Relaxed surfaces of MoB2Ti (Amm2)

Miller indices refer to the conventional cell with roughly a = 3.1 Å, b = 3.2 Å, c = 8.4 Å. A slab's termination, or an adsorbate's site, needn't be the most stable one. Unless it was free, the lattice is the bulk crystal's, which may come from another functional.

A (001) slab (4 B, 2 Mo and 2 Ti atoms), relaxed in RPBE with the first 4 atoms held:
8
Lattice="3.0969 0 0 0 3.1932 0 0 0 21.4296" pbc="T T F"
Ti 1.548 0 6.142
B 0 1.597 6.902
B 1.548 1.597 7.854
Mo 0 0 8.585
Ti 1.548 1.597 10.404
B 0 0 11.144
B 1.548 0 12.139
Mo 0 1.597 12.77

A (001) slab with O added as an adsorbate (16 B, 8 Mo, 1 O and 8 Ti atoms), relaxed in RPBE with the first 16 atoms held:
33
Lattice="0 6.3863 0 -6.1938 -3.1932 0 0 0 21.4296" pbc="T T F"
Mo -3.097 -1.597 6.208
Mo -3.097 1.597 6.208
Mo 0 1.597 6.208
Mo 0 4.79 6.208
B -4.645 0 6.832
B -1.548 0 6.832
B -4.645 3.193 6.832
B -1.548 3.193 6.832
B -3.097 0 7.835
B 0 0 7.835
B -3.097 3.193 7.835
B 0 3.193 7.835
Ti -4.645 -1.597 8.585
Ti -4.645 1.597 8.585
Ti -1.548 1.597 8.585
Ti -1.548 4.79 8.585
Mo -3.097 0 10.392
Mo 0 0 10.416
Mo -3.097 3.193 10.364
Mo 0 3.193 10.416
B -4.656 -1.588 11.118
B -4.656 1.588 11.118
B -1.538 1.588 11.118
B -1.538 4.799 11.118
B -3.097 1.648 12.003
B -3.097 4.739 12.003
B 0 1.597 12.12
B 0 4.79 12.12
Ti -4.622 3.193 12.789
Ti -1.571 3.193 12.789
Ti -4.469 0 12.956
Ti -1.724 0 12.956
O -3.097 0 14.273

A (001) slab with O added as an adsorbate (16 B, 8 Mo, 1 O and 8 Ti atoms), relaxed in RPBE with the first 16 atoms held:
33
Lattice="0 6.3863 0 -6.1938 -3.1932 0 0 0 21.4296" pbc="T T F"
Mo -3.097 -1.597 6.208
Mo -3.097 1.597 6.208
Mo 0 1.597 6.208
Mo 0 4.79 6.208
B -4.645 0 6.832
B -1.548 0 6.832
B -4.645 3.193 6.832
B -1.548 3.193 6.832
B -3.097 0 7.835
B 0 0 7.835
B -3.097 3.193 7.835
B 0 3.193 7.835
Ti -4.645 -1.597 8.585
Ti -4.645 1.597 8.585
Ti -1.548 1.597 8.585
Ti -1.548 4.79 8.585
Mo -3.097 0.023 10.39
Mo 0 0 10.405
Mo -3.097 3.17 10.39
Mo 0 3.193 10.405
B -4.662 -1.597 11.088
B -4.652 1.597 11.148
B -1.542 1.597 11.148
B -1.532 4.79 11.088
B -3.097 -1.597 11.959
B -6.182 -1.597 12.095
B -3.097 1.597 12.104
B -0.012 4.79 12.095
Ti -4.619 -0.04 12.826
Ti -1.575 -0.04 12.826
Ti -4.619 3.234 12.826
Ti -1.575 3.234 12.826
O -3.097 -1.597 13.499
